Relaxed structures: AgIr on amorphous ZrO2

The learned potential PET-MAD made the oxide and the electrode by melting and quenching. DFT then relaxed the atoms toward forces of 0.1 eV/Å.

A periodic stack of oxide and electrode (Ag39Ir39O84Zr42), relaxed in r2SCAN:
204
Lattice="10.5 0 0 0 10.5 0 0 0 27.2884" pbc="T T T"
Zr 3.584 2.797 0.102
O 6.866 5.618 0.056
Zr 1.254 6.174 0.29
Zr 9.56 9.57 0.59
O 8.24 7.872 0.73
Zr 10.189 2.581 0.826
Zr 6.951 1.271 1.032
O 0.636 4.447 1.099
O 0.405 7.962 1.14
O 0.395 0.611 1.22
O 3.694 0.705 1.218
O 5.429 2.959 1.226
O 5.232 8.355 1.3
O 8.157 3.044 1.397
Zr 6.893 4.65 1.828
O 7.891 10.086 1.773
O 5.002 5.816 1.865
O 2.768 2.914 2.03
O 2.262 6.268 2.16
O 2.731 8.979 2.186
Zr 2.055 0.389 2.414
Zr 7.261 8.189 2.399
Zr 3.995 7.409 2.758
O 0.062 2.721 2.935
O 7.77 6.154 2.879
O 6.1 1.126 3.004
Zr 1.489 4.287 3.141
Zr 0.925 7.82 3.153
Zr 4.547 2.623 3.255
O 9.037 8.277 3.499
O 0.177 5.905 3.576
O 6.147 3.999 3.667
O 0.736 9.839 3.667
O 5.691 7.953 3.885
O 3.085 1.134 4.007
O 8.748 0.902 4.094
O 3.379 4.245 4.121
O 2.625 7.55 4.358
Zr 9.012 6.408 4.622
Zr 6.8 0.855 4.94
Zr 9.758 2.569 4.926
O 8.766 4.426 4.982
O 1.066 3.608 5.089
Zr 9.733 9.858 5.115
O 5.156 2.202 5.229
O 0.086 7.837 5.458
Zr 6.638 4.178 5.607
O 7.733 9.491 5.624
O 7.206 6.398 5.746
O 5.278 10.13 5.757
Zr 3.509 0.635 5.913
Zr 6.051 8.148 5.887
O 7.686 2.402 5.967
O 10.305 0.992 6.127
Zr 2.971 4.105 6.117
Zr 2.186 7.708 6.321
O 4.241 7.622 6.411
O 4.923 4.628 6.509
O 2.259 9.729 6.497
O 2.018 5.728 6.76
O 2.862 2.244 6.902
Ag 9.589 0.163 8.5
Ag 7.914 2.66 8.478
Ag 0.657 5.198 8.474
Ag 4.776 6.964 8.455
Ag 4.264 1.704 8.64
Ag 7.947 5.75 8.641
Ag 5.571 4.203 8.782
Ag 0.898 2.248 8.881
Ag 6.779 0.082 8.956
Ag 10.151 7.774 8.981
Ag 1.792 9.892 9.096
Ag 2.917 4.044 9.8
Ag 2.429 7.242 9.819
Ag 6.712 7.928 10.027
Ag 4.436 9.564 10.032
Ir 9.545 4.072 10.229
Ir 5.742 2.087 10.778
Ir 8.507 1.447 10.94
Ag 4.708 5.873 10.876
Ir 8.901 9.363 10.874
Ir 2.899 1.365 10.985
Ir 7.198 4.24 11.055
Ir 0.432 0.38 11.332
Ir 8.803 6.512 11.29
Ir 0.814 5.557 11.456
Ir 0.848 2.988 11.557
Ir 0.626 8.312 11.618
Ir 6.633 10.366 11.872
Ir 2.882 9.532 12.345
Ir 5.096 8.079 12.512
Ir 2.763 4.353 12.605
Ir 2.65 6.944 12.731
Ir 5.192 3.968 12.843
Ir 6.778 6.004 12.82
Ir 4.553 1.218 12.923
Ir 7.147 2.251 12.979
Ir 7.838 8.352 12.955
Ir 9.742 1.593 13.231
Ir 1.889 1.225 13.344
Ag 8.985 4.358 13.322
Ir 10.423 6.817 13.499
Ag 0.293 9.606 14.316
Ir 5.84 9.797 14.279
Ag 0.811 3.561 14.377
Ir 8.131 0.406 14.644
Ir 3.916 5.606 14.622
Ir 3.575 8.357 14.662
Ir 3.58 3.013 14.789
Ir 5.894 7.248 14.932
Ir 8.383 6.73 15.006
Ir 3.52 0.347 15.204
Ir 5.807 1.726 15.219
Ag 6.795 4.414 15.237
Ir 1.619 6.884 15.357
Ag 9.026 2.715 15.818
Ir 10.174 5.307 16.073
Ir 7.676 8.904 16.063
Ag 1.592 1.811 16.422
Ir 2.291 4.596 16.409
Ir 10.086 7.93 16.507
Ir 2.082 9.131 16.597
Ag 9.875 0.174 16.838
Ag 5.142 9.21 17.13
Ag 4.956 3.911 17.166
Ag 3.925 6.732 17.295
Ag 7.083 0.87 17.482
Ag 6.649 6.399 17.489
Ag 4.148 1.232 17.757
Ag 7.661 3.66 18.029
Ag 0.067 3.484 18.105
Ag 1.359 6.449 18.275
Ag 9.153 6.17 18.511
Ag 7.798 8.793 18.714
Ag 2.75 3.48 18.822
Ag 1.479 0.872 18.944
Ag 0.182 8.931 18.931
Ag 3.08 9.028 19.055
Ag 9.214 1.233 19.231
O 6.873 3.49 20.284
O 4.972 5.665 20.528
O 5.711 0.559 20.816
O 8.743 5.62 20.836
O 7.3 8.514 20.928
Zr 6.864 6.558 20.988
O 3.617 2.476 21.079
Zr 5.231 3.72 21.331
O 2.211 4.893 21.319
Zr 0.291 5.745 21.282
O 8.405 1.507 21.353
O 0.025 3.593 21.427
O 1.53 7.342 21.418
O 3.299 9.098 21.514
Zr 8.434 3.49 21.622
Zr 1.096 9.379 21.646
O 1.671 0.844 21.681
Zr 4.011 0.438 21.816
Zr 3.52 6.566 21.784
Zr 7.298 10.407 21.805
Zr 1.845 2.938 22.097
O 9.583 9.509 22.073
O 6.85 4.87 22.426
O 5.458 7.274 22.395
O 4.149 4.7 22.915
O 5.84 2.56 23.06
O 10.323 5.942 23.16
O 5.585 10.169 23.254
O 3.342 1.259 23.646
O 8.842 3.366 23.681
O 3.221 6.962 23.767
O 1.028 9.011 23.753
O 7.955 0.408 23.913
O 1.632 3.57 24.04
Zr 9.425 9.484 24.066
Zr 5.627 8.193 24.161
O 7.716 8.177 24.194
Zr 6.335 4.307 24.351
O 10.438 0.778 24.708
Zr 5.307 1.344 24.726
Zr 3.184 4.906 24.723
Zr 10.027 4.926 24.852
O 7.982 5.446 24.922
Zr 8.746 1.922 25.127
O 5.155 5.839 25.097
Zr 2.251 8.137 25.116
O 4.059 9.163 25.084
Zr 1.899 1.079 25.232
O 4.448 3.325 25.283
O 6.833 2.572 25.517
O 1.53 6.076 25.46
O 9.509 8.813 26.026
O 3.826 1.124 26.124
Zr 8.051 7.125 26.135
O 9.819 3.321 26.167
O 6.055 7.894 26.181
O 1.964 9.867 26.297
O 9.855 6.128 26.523
O 1.666 2.333 26.782
O 5.968 0.269 26.857
O 3.317 4.891 26.962
O 3.156 7.572 26.995
O 8.78 1.027 27.11
Zr 4.952 6.41 27.164
Zr 4.141 9.686 27.219

A periodic stack of oxide and electrode (Ag39Ir39O84Zr42), relaxed in r2SCAN:
204
Lattice="10.5 0 0 0 10.5 0 0 0 27.7062" pbc="T T T"
Zr 6.71 5.806 0.081
Zr 1.815 3.345 0.338
O 5.63 10.019 0.291
Zr 6.896 1.257 0.364
O 2.785 1.505 0.585
Zr 9.164 3.592 0.594
O 0.376 4.927 0.935
O 2.75 6.75 1.276
O 0.102 2.374 1.431
O 10.457 7.533 1.419
Zr 8.901 9.087 1.392
O 7.54 3.029 1.626
O 8.434 5.417 1.591
Zr 1.842 8.735 1.753
O 3.153 3.705 1.901
O 5.677 5.36 1.901
O 5.536 1.474 2.012
O 0.214 9.977 2.057
O 8.247 0.467 2.243
Zr 3.627 1.696 2.534
O 3.237 10.113 2.481
Zr 3.671 5.594 2.663
O 7.837 8.094 2.677
Zr 10.331 5.958 2.788
Zr 10.234 1.183 3.071
Zr 7.194 4.623 3.108
O 1.703 1.758 3.562
O 1.571 5.283 3.649
O 2.143 8.097 3.63
Zr 6.898 1.163 3.747
O 4.531 7.17 3.727
O 5.811 9.87 3.715
O 6.048 3.2 3.911
O 8.752 2.247 4.041
O 9.099 4.909 4.03
Zr 3.963 9.204 4.248
O 10.127 7.329 4.342
Zr 7.016 8.383 4.476
O 4.051 1.269 4.563
O 3.924 4.653 4.58
O 6.889 6.143 4.677
O 8.042 10.128 4.822
O 0.089 0.37 5.073
Zr 2.014 1.224 5.475
Zr 1.309 7.733 5.498
Zr 1.893 4.535 5.556
O 2.571 9.711 5.623
Zr 5.069 2.989 5.729
Zr 4.884 6.302 5.674
O 6.802 1.866 5.846
O 0.538 2.974 5.758
Zr 8.916 6.05 5.791
O 5.287 8.312 5.821
Zr 9 2.574 6.048
O 2.865 6.492 6.132
O 0.424 5.817 6.219
O 8.19 7.94 6.196
O 3.018 2.88 6.323
Zr 9.286 9.805 6.388
O 8.469 4.335 6.724
O 5.481 4.671 6.684
O 0.331 8.682 6.896
O 9.098 1.044 7.325
Ag 6.717 1.39 8.446
Ag 4.021 1.885 8.441
Ag 5.297 9.271 8.386
Ag 2.386 6.463 8.625
Ag 9.87 7.232 8.784
Ag 4.984 5.098 8.938
Ag 7.155 6.948 8.959
Ag 0.176 4.499 9.088
Ag 7.712 3.956 9.277
Ag 9.845 1.772 9.642
Ag 7.932 9.735 9.944
Ag 2.038 1.017 9.982
Ag 2.626 3.876 10.159
Ag 3.019 8.935 10.241
Ag 0.162 9.405 10.298
Ir 5.205 0.391 10.599
Ir 5.268 2.942 10.672
Ag 0.92 6.669 10.922
Ag 5.828 8.208 10.989
Ag 3.734 6.401 11.05
Ir 7.574 1.759 11.152
Ag 6.473 5.411 11.357
Ag 8.714 7.409 11.393
Ag 9.351 4.552 11.472
Ag 0.764 2.606 11.889
Ir 9.414 0.263 12.434
Ir 3.497 1.725 12.362
Ir 1.497 10.35 12.522
Ir 4.22 4.175 12.621
Ir 6.714 10.32 12.681
Ir 4.16 9.772 12.79
Ir 2.007 5.26 13.005
Ir 2.293 7.911 13.08
Ir 5.941 2.256 13.198
Ir 8.531 2.579 13.431
Ag 5.252 7.048 13.42
Ir 10.451 6.641 13.623
Ag 7.978 5.398 13.671
Ag 7.933 8.18 13.892
Ir 0.031 4.064 14.159
Ir 2.442 3.103 14.383
Ir 0.358 1.276 14.481
Ir 2.891 0.545 14.689
Ag 0.243 9.095 14.682
Ir 8.266 0.315 14.8
Ir 5.565 0.158 14.966
Ir 4.576 4.926 15.016
Ir 6.762 3.475 15.216
Ir 2.187 6.526 15.235
Ir 3.837 8.634 15.186
Ir 4.419 2.408 15.942
Ag 6.866 6.337 15.913
Ir 9.607 6.917 15.932
Ir 9.276 2.694 16.049
Ir 1.601 2.038 16.636
Ir 0.153 4.763 16.611
Ir 8.278 8.869 16.618
Ir 2.724 4.453 16.702
Ir 7.006 1.478 16.76
Ir 5.856 8.799 16.753
Ir 9.921 0.34 16.891
Ir 4.182 6.719 16.887
Ag 2.068 9.642 17.033
Ir 5.425 4.332 17.443
Ir 7.912 4.249 17.554
Ir 1.544 6.843 17.766
Ag 4.592 0.373 17.9
Ir 10.301 8.608 18.209
Ag 6.537 6.662 18.669
Ag 3.443 2.614 18.779
Ag 9.415 6.11 18.751
Ag 7.489 10.309 18.819
Ag 9.115 2.168 18.928
Ag 0.987 3.741 19.024
Ag 3.824 8.301 18.963
Ag 1.109 0.781 19.089
Ag 6.289 2.419 19.228
Ag 3.662 5.439 19.264
O 7.562 8.833 20.519
O 4.182 9.758 20.627
Zr 9.601 8.644 20.823
O 0.642 5.098 20.959
O 5.462 2.787 21.281
O 8.323 3.51 21.444
O 3.292 4.91 21.441
O 1.198 8.378 21.382
Zr 2.01 6.452 21.622
Zr 5.963 9.356 21.554
O 9.56 10.421 21.735
O 9.042 6.776 21.963
Zr 2.717 9.673 22.023
Zr 9.607 4.794 22.123
Zr 3.754 3.149 22.172
O 2.564 1.346 22.315
O 3.498 7.68 22.448
O 6.834 0.343 22.605
Zr 6.754 3.354 22.736
O 6.312 7.802 22.807
O 4.491 9.815 23.231
O 5.308 4.636 23.385
Zr 8.765 0.192 23.545
O 1.331 6.311 23.541
O 1.395 9.915 23.719
O 5.017 2.326 23.84
O 0.025 3.877 23.781
O 8.077 4.846 23.779
O 9.31 8.721 23.849
Zr 8.085 7.003 23.857
O 2.693 3.439 24.049
Zr 1.618 1.385 24.15
O 7.67 2.175 24.168
Zr 4.644 7.719 24.152
Zr 5.662 0.524 24.46
O 10.096 1.395 24.548
Zr 0.723 8.139 24.776
Zr 1.485 4.797 24.968
O 9.759 6.527 25.097
O 7.349 10.064 25.066
Zr 9.028 3.299 25.183
O 3.954 5.974 25.198
O 6.625 7.242 25.242
O 2.755 8.145 25.201
Zr 4.631 3.944 25.261
O 2.957 0.948 25.493
O 4.928 9.344 25.632
O 5.487 1.524 26.448
O 0.394 3.483 26.362
O 1.439 6.209 26.473
O 2.979 4.028 26.59
O 5.974 4.418 26.615
O 0.083 8.482 26.601
Zr 6.705 8.845 26.653
O 8.63 4.929 26.77
O 8.364 2.305 26.927
Zr 3.273 7.107 26.917
Zr 3.871 0.181 27.114
Zr 9.991 6.569 27.177
O 5.286 7.191 27.482
O 8.073 7.51 27.628
O 8.088 10.123 27.574
O 2.82 9.007 27.692

A periodic stack of oxide and electrode (Ag39Ir39O84Zr42), relaxed in r2SCAN:
204
Lattice="10.5 0 0 0 10.5 0 0 0 27.6325" pbc="T T T"
O 2.386 2.098 0.118
Zr 7.109 2.268 0.183
O 8.99 3.243 0.23
Zr 3.405 4.002 0.344
Zr 6.807 9.271 0.439
O 4.971 2.245 0.474
O 0.898 8.166 0.484
O 5.115 5.068 0.589
O 0.168 0.748 0.771
O 7.948 0.592 0.945
O 2.318 5.566 1.1
O 8.884 8.838 1.118
O 2.644 10.238 1.263
O 5.317 10.366 1.337
O 7.551 5.901 1.362
O 0.679 3.267 1.759
O 10.166 5.755 1.761
Zr 5.293 6.678 1.796
O 3.874 8.055 1.982
O 7.011 3.053 2.102
Zr 1.898 1.57 2.183
Zr 9.078 3.869 2.311
Zr 1.762 8.595 2.283
O 3.305 3.418 2.401
O 6.628 8.279 2.375
Zr 9.362 0.07 2.519
Zr 8.534 7.195 2.677
Zr 5.229 2.373 2.992
Zr 1.634 4.797 3.007
O 0.96 10.467 3.115
Zr 4.754 9.648 3.178
O 3.643 0.936 3.283
O 9.36 1.992 3.264
O 10.186 8.406 3.271
O 1.806 6.817 3.379
O 8.218 5.26 3.577
O 5.313 6.163 3.726
O 6.1 0.739 3.793
O 10.398 4.313 4.143
O 2.953 9.004 4.17
O 8.436 10.028 4.184
O 1.671 2.229 4.285
O 5.132 3.253 4.763
O 8.148 7.379 4.783
O 2.462 4.936 4.928
O 5.616 8.955 5.004
Zr 2.016 0.133 5.085
Zr 10.255 2.462 5.271
Zr 2.153 7.1 5.35
Zr 8.96 5.455 5.413
Zr 5.757 6.942 5.429
Zr 9.736 8.799 5.46
Zr 6.973 10.359 5.543
O 0.003 0.475 5.597
O 0.033 6.731 5.761
Zr 2.934 3.205 5.956
O 8.583 3.468 5.964
O 1.307 8.892 6.093
O 3.281 1.146 6.199
O 6.903 5.425 6.235
O 3.948 6.972 6.208
Zr 6.255 3.425 6.457
O 6.678 1.497 6.603
O 1.075 3.083 6.699
O 8.315 9.388 6.685
O 4.422 3.657 7.253
Ag 3.925 0.359 8.234
Ag 8.355 1.415 8.365
Ag 7.305 6.341 8.377
Ag 5.216 8.223 8.55
Ag 1.333 9.756 8.563
Ag 0.594 2.149 8.906
Ag 8.969 4.144 8.947
Ag 3.466 2.929 9.447
Ag 1.258 4.838 9.491
Ag 9.935 6.92 9.467
Ag 2.696 7.211 9.586
Ag 4.867 5.413 9.709
Ag 6.479 2.937 9.753
Ag 9.257 9.754 9.79
Ag 6.331 10.441 9.852
Ir 7.334 7.875 10.517
Ir 3.428 9.818 10.604
Ir 1.382 0.896 11.114
Ag 8.916 1.761 11.083
Ag 7.294 5.25 11.097
Ir 1.042 8.756 11.09
Ir 4.936 7.842 11.253
Ag 9.856 4.302 11.569
Ir 2.176 3.7 11.782
Ir 3.728 1.541 11.915
Ir 4.954 3.711 12.027
Ir 1.23 6.387 12.027
Ir 6.255 1.456 12.18
Ir 9.427 7.474 12.151
Ir 3.733 6.034 12.345
Ir 7.757 9.796 12.357
Ir 4.955 9.835 12.714
Ir 10.224 10.192 12.654
Ir 6.952 7.461 13.073
Ir 7.484 3.448 13.166
Ir 0.593 2.092 13.311
Ag 2.196 9.303 13.573
Ir 5.831 5.288 13.845
Ir 0.734 4.564 13.92
Ir 8.586 5.662 13.901
Ir 2.798 1.583 14.226
Ir 3.311 4.135 14.224
Ir 7.825 1.204 14.254
Ir 4.584 7.676 14.288
Ir 2.237 6.61 14.449
Ir 9.194 8.566 14.498
Ag 5.407 2.343 14.758
Ir 6.656 9.449 14.756
Ir 9.304 3.202 14.919
Ir 10.127 0.461 15.141
Ir 4.285 10.179 15.242
Ir 10.354 6.449 15.55
Ag 7.2 6.942 15.991
Ag 6.924 4.122 16.254
Ir 1.853 4.787 16.334
Ag 4.535 5.676 16.315
Ir 2.927 8.299 16.279
Ir 2.062 0.25 16.397
Ir 3.204 2.649 16.448
Ir 0.332 8.832 16.459
Ir 8.236 9.776 16.697
Ir 8.441 1.775 16.916
Ag 0.565 2.429 17.019
Ag 5.693 1.192 17.236
Ag 5.635 8.799 17.456
Ag 9.383 4.685 17.574
Ag 1.064 6.698 18.137
Ag 8.868 7.518 18.135
Ag 10.24 0.001 18.534
Ag 6.53 5.98 18.503
Ag 4.279 4.111 18.573
Ag 3.875 6.994 18.61
Ag 3.3 1.395 18.798
Ag 2.221 9.235 18.76
Ag 7.088 3.145 18.854
Ag 1.488 3.981 19.046
Ag 7.481 0.234 19.194
Ag 9.736 2.423 19.568
O 1.424 6.266 20.566
O 4.324 1.189 20.843
O 2.127 9.65 20.996
O 6.628 3.533 21.061
O 6.285 9.511 21.121
O 3.87 4.367 21.154
O 9.72 8.579 21.177
Zr 4.195 9.695 21.297
O 9.418 5.053 21.69
Zr 2.986 6.04 21.803
Zr 0.441 10.256 21.795
Zr 4.844 2.802 21.88
Zr 0.007 6.805 21.855
O 4.261 7.63 21.974
Zr 7.77 8.693 22.079
Zr 0.062 3.331 22.218
O 6.811 6.641 22.208
Zr 7.484 4.713 22.31
O 1.058 1.627 22.49
O 1.349 4.675 22.937
O 8.83 10.38 22.948
O 1.546 7.347 23.015
O 3.902 10.365 23.189
O 8.839 3.001 23.338
O 9.084 7.312 23.336
O 6.229 1.426 23.52
O 3.631 2.756 23.558
O 5.986 4.173 23.555
O 1.21 9.914 23.62
O 3.705 5.699 23.767
Zr 5.32 6.905 23.764
O 6.781 8.789 23.924
Zr 2.359 1.089 24.243
Zr 8.298 1.284 24.272
Zr 5.361 10.151 24.646
O 4.173 8.278 24.711
Zr 2.007 8.341 24.812
Zr 2.241 4.576 24.866
Zr 5.394 2.877 25.031
O 1.326 2.603 25.122
O 6.833 6.417 25.142
Zr 8.516 7.669 25.164
O 4.16 1.242 25.477
O 10.47 8.434 25.604
O 1.8 6.475 25.719
O 6.868 1.354 25.838
O 9.711 1.063 25.895
O 2.297 10.141 25.924
O 3.859 4.026 25.96
O 8.117 9.301 26.318
O 6.673 3.802 26.384
O 9.074 6.27 26.623
O 5.328 9.762 26.603
O 1.139 4.352 26.795
Zr 0.333 2.454 27.096
Zr 7.035 5.651 27.088
Zr 9.994 9.717 27.086
Zr 3.876 0.436 27.469
Zr 0.546 6.208 27.536
O 6.096 7.425 27.556

A periodic stack of oxide and electrode (Ag39Ir39O84Zr42), relaxed in r2SCAN:
204
Lattice="10.5 0 0 0 10.5 0 0 0 27.457" pbc="T T T"
O 7.888 0.303 0.03
O 8.412 3.164 0.027
Zr 7.521 5.551 0.025
Zr 7.095 8.946 0.036
Zr 6.472 1.986 0.118
Zr 3.959 6.17 0.259
O 1.969 6.325 0.51
O 8.181 7.474 1.046
O 10.149 1.359 1.085
O 0.333 3.916 1.075
O 3.758 8.109 1.173
O 10.319 9.227 1.272
O 2.464 0.224 1.387
O 3.261 4.367 1.534
O 5.017 1.669 1.614
O 7.86 4.774 1.944
O 0.034 6.71 1.917
O 6.018 9.306 1.851
O 5.349 6.233 1.987
O 7.405 1.959 2.106
Zr 9.142 3.023 2.064
Zr 1.365 5.188 2.19
Zr 0.76 0.365 2.417
Zr 3.744 2.72 2.696
Zr 4.782 7.945 2.915
Zr 9.366 8.073 2.901
Zr 6.474 0.437 3.089
O 8.279 9.864 3.269
O 2.007 1.875 3.414
Zr 6.605 5.306 3.398
O 9.924 1.716 3.558
O 10.128 4.292 3.556
O 2.887 7.248 3.627
O 5.058 3.937 3.765
O 7.865 6.917 3.941
O 0.3 9.503 3.957
O 2.292 4.38 4.083
O 4.842 1.381 4.258
O 5.623 9.287 4.365
O 5.357 6.612 4.647
O 10.405 7.033 4.625
Zr 0.692 2.927 4.75
O 7.381 1.28 4.889
O 7.492 4.193 4.883
Zr 9.133 0.27 5.036
Zr 1.712 8.023 5.032
Zr 3.688 5.43 5.188
Zr 9.234 5.487 5.321
Zr 5.892 2.787 5.456
O 2.783 9.623 5.581
Zr 6.959 7.873 5.832
Zr 4.62 10.239 5.911
O 0.073 1.407 5.971
O 8.42 9.187 5.99
O 0.048 4.306 6.173
O 2.491 6.615 6.219
O 4.64 4.159 6.339
O 8.008 6.386 6.634
O 5.326 1.405 6.832
O 5.538 8.774 6.926
Ag 1.215 1.824 7.835
Ag 1.173 4.644 8.299
Ag 6.455 0.774 8.74
Ag 8.248 4.573 8.893
Ag 3.769 0.499 9.021
Ag 3.834 5.929 8.988
Ag 9.118 1.356 9.057
Ag 4.847 3.249 9.063
Ag 9.621 9.087 9.147
Ag 7.732 7.257 9.526
Ag 5.148 8.51 9.553
Ag 1.227 0.015 9.836
Ag 10.389 6.441 10.048
Ir 2.314 2.678 10.104
Ag 2.304 7.965 10.102
Ag 10.166 3.509 10.515
Ag 6.1 5.35 10.486
Ag 7.199 2.735 10.751
Ir 7.44 9.868 10.751
Ir 2.151 4.993 10.913
Ag 9.778 0.717 11.676
Ir 3.088 0.927 11.662
Ir 5.596 0.707 11.765
Ag 4.42 3.427 11.915
Ir 4.051 6.499 11.963
Ir 6.568 7.838 11.999
Ir 9.324 8.353 11.965
Ag 8.833 5.637 12.219
Ir 4.108 9.019 12.191
Ir 1.442 9.451 12.414
Ir 1.246 6.903 12.513
Ag 1.27 2.741 12.712
Ag 8.794 2.968 12.994
Ag 6.246 5.087 13.234
Ag 7.803 10.378 13.472
Ir 2.653 5.027 13.56
Ir 6.263 2.164 13.751
Ir 2.501 0.572 14.187
Ir 5.242 7.652 14.171
Ir 7.955 7.687 14.195
Ir 5.068 10.417 14.154
Ir 10.307 0.652 14.438
Ir 0 8.307 14.368
Ir 2.684 8.342 14.446
Ir 0.303 5.667 14.553
Ir 3.962 2.882 14.768
Ir 8.409 4.951 15.044
Ir 0.057 3.089 15.078
Ir 4.335 5.448 15.438
Ir 8.24 1.878 15.557
Ir 6.27 3.862 15.792
Ir 8.867 9.635 15.913
Ir 2.026 4.465 16.035
Ir 6.304 9.257 16.059
Ir 5.696 1.406 16.246
Ir 6.635 6.608 16.161
Ir 1.168 9.843 16.166
Ir 2.093 1.892 16.305
Ir 9.287 7.019 16.341
Ir 1.478 7.101 16.312
Ir 3.719 10.106 16.317
Ir 4.217 7.636 16.668
Ir 4.066 3.392 17.297
Ag 10.057 4.358 17.442
Ag 10.181 1.502 17.597
Ag 7.655 0.395 18.196
Ag 7.675 3.131 18.154
Ag 7.627 8.155 18.34
Ag 2.902 5.776 18.377
Ag 5.597 5.324 18.462
Ag 10.134 9.396 18.491
Ag 2.421 8.593 18.565
Ag 2.913 0.819 18.706
Ag 5.186 9.573 18.654
Ag 1.731 3.325 18.831
Ag 0.264 6.693 18.759
Ag 8.252 5.613 19
Ag 5.444 1.922 19.092
O 5.418 6.662 20.534
O 0.514 9.725 20.751
O 1.019 2.778 21.01
O 0.307 6.476 21.039
O 2.947 1.025 21.11
O 3.022 8.172 21.122
Zr 7.567 0.04 21.217
Zr 6.792 3.861 21.294
O 5.816 9.447 21.291
O 4.772 4.069 21.49
Zr 0.157 4.537 21.614
Zr 3.776 6.275 21.57
O 6.982 1.929 21.665
O 7.718 5.684 21.833
Zr 0.806 0.898 21.853
Zr 6.737 7.452 21.852
Zr 0.93 8.173 21.899
O 8.328 8.803 21.941
Zr 3.918 9.95 22.017
Zr 3.273 2.836 22.167
O 2.253 4.777 22.186
O 9.324 0.857 22.272
O 8.933 3.618 22.272
O 2.004 9.857 22.955
O 5.14 6.594 23.062
O 4.399 1.25 23.222
O 2.451 7.141 23.321
O 1.664 2.037 23.416
O 7.082 0.107 23.46
O 6.723 3.779 23.489
O 0.005 5.302 23.549
Zr 8.14 1.979 23.701
O 10.496 8.568 23.704
Zr 8.332 5.189 23.846
O 4.54 9.096 23.831
O 7.524 7.289 23.872
O 3.564 3.72 24.088
Zr 8.561 9.168 24.18
Zr 1.939 5.414 24.354
Zr 2.1 8.705 24.766
Zr 5.318 0.317 24.88
O 9.066 3.456 24.854
O 9.166 0.501 24.979
Zr 5.442 7.37 24.988
Zr 5.389 3.868 25.208
Zr 2.457 2.15 25.269
O 6.673 1.953 25.368
O 6.953 5.37 25.408
O 6.613 9.076 25.44
O 3.076 0.104 25.492
O 1.209 6.906 25.558
O 4.193 5.605 25.701
O 1.581 4.038 25.804
O 4.349 2.292 26.093
O 3.701 8.055 26.06
O 0.675 1.708 26.219
O 9.091 8.663 26.282
Zr 10.209 3.572 26.53
O 1.203 9.257 26.601
O 9.451 5.672 26.718
Zr 9.933 0.108 26.878
O 6.016 7.071 27.049
O 5.287 10.486 27.007
O 5.934 4.039 27.323
Zr 0.123 7.413 27.324
Zr 3.413 9.749 27.428
